Relaxed crystal structures

Bi3SbSe3 (P21/m), relaxed in r2SCAN+rVV10:
{"group": "P2_1/m", "cell": {"a": 8.706, "b": 4.248, "c": 12.115, "beta": 91.63}, "sites": [["Bi", "2e", 0.0985, 0.25, 0.1468], ["Bi", "2e", 0.617, 0.25, 0.1476], ["Bi", "2e", 0.641, 0.25, 0.6222], ["Sb", "2e", 0.6247, 0.25, 0.881], ["Se", "2e", 0.1191, 0.25, 0.876], ["Se", "2e", 0.1266, 0.25, 0.3716], ["Se", "2e", 0.6016, 0.25, 0.3794]]}

Bi4GeSe7 (P-3m1), relaxed in r2SCAN+rVV10:
{"group": "P-3m1", "cell": {"a": 4.114, "c": 22.826}, "sites": [["Bi", "2d", "1/3", "2/3", 0.1542], ["Bi", "2d", "1/3", "2/3", 0.4147], ["Ge", "1a", 0, 0, 0], ["Se", "1b", 0, 0, 0.5], ["Se", "2c", 0, 0, 0.2228], ["Se", "2d", "1/3", "2/3", 0.654], ["Se", "2d", "1/3", "2/3", 0.9321]]}

LaBi3Se6 (P21/m), relaxed in r2SCAN+rVV10:
{"group": "P2_1/m", "cell": {"a": 12.213, "b": 4.164, "c": 12.117, "beta": 108.36}, "sites": [["La", "2e", 0.1918, 0.25, 0.0419], ["Bi", "2e", 0.3385, 0.25, 0.4434], ["Bi", "2e", 0.5978, 0.25, 0.1505], ["Bi", "2e", 0.9711, 0.25, 0.6905], ["Se", "2e", 0.1193, 0.25, 0.4758], ["Se", "2e", 0.2439, 0.25, 0.8015], ["Se", "2e", 0.5723, 0.25, 0.3958], ["Se", "2e", 0.6065, 0.25, 0.9229], ["Se", "2e", 0.7701, 0.25, 0.7508], ["Se", "2e", 0.9669, 0.25, 0.1111]]}

Bi2Se3 (R-3m), relaxed in LDA:
{"group": "R-3m", "cell": {"a": 4.103, "c": 27.97}, "sites": [["Bi", "6c", 0, 0, 0.4012], ["Se", "3a", 0, 0, 0], ["Se", "6c", 0, 0, 0.2096]]}

Bi4As2Se3 (P-3m1), relaxed in r2SCAN+rVV10:
{"group": "P-3m1", "cell": {"a": 4.174, "c": 16.699}, "sites": [["Bi", "2c", 0, 0, 0.3271], ["Bi", "2d", "1/3", "2/3", 0.1155], ["As", "2d", "1/3", "2/3", 0.7899], ["Se", "1a", 0, 0, 0], ["Se", "2d", "1/3", "2/3", 0.4187]]}

Bi4As2Se3 (P-3m1), relaxed in r2SCAN+rVV10:
{"group": "P-3m1", "cell": {"a": 4.148, "c": 17.332}, "sites": [["Se", "1a", 0, 0, 0], ["Bi", "2d", "1/3", "2/3", 0.1102], ["Se", "2d", "1/3", "2/3", 0.7994], ["Bi", "2c", 0, 0, 0.3553], ["As", "2d", "1/3", "2/3", 0.4388]]}

LaBi3Se6 (P21/m), relaxed in r2SCAN+rVV10:
{"group": "P2_1/m", "cell": {"a": 11.739, "b": 4.158, "c": 11.437, "beta": 91.68}, "sites": [["La", "2e", 0.6817, 0.75, 0.5112], ["Bi", "2e", 0.5316, 0.25, 0.1758], ["Bi", "2e", -0.0151, 0.25, 0.3159], ["Bi", "2e", 0.1666, 0.75, 0.0508], ["Se", "2e", 0.6304, 0.75, 0.0466], ["Se", "2e", 0.1149, 0.75, 0.4425], ["Se", "2e", 0.7266, 0.25, 0.3214], ["Se", "2e", 0.213, 0.25, 0.212], ["Se", "2e", 0.4576, 0.75, 0.3633], ["Se", "2e", 0.9451, 0.75, 0.1267]]}
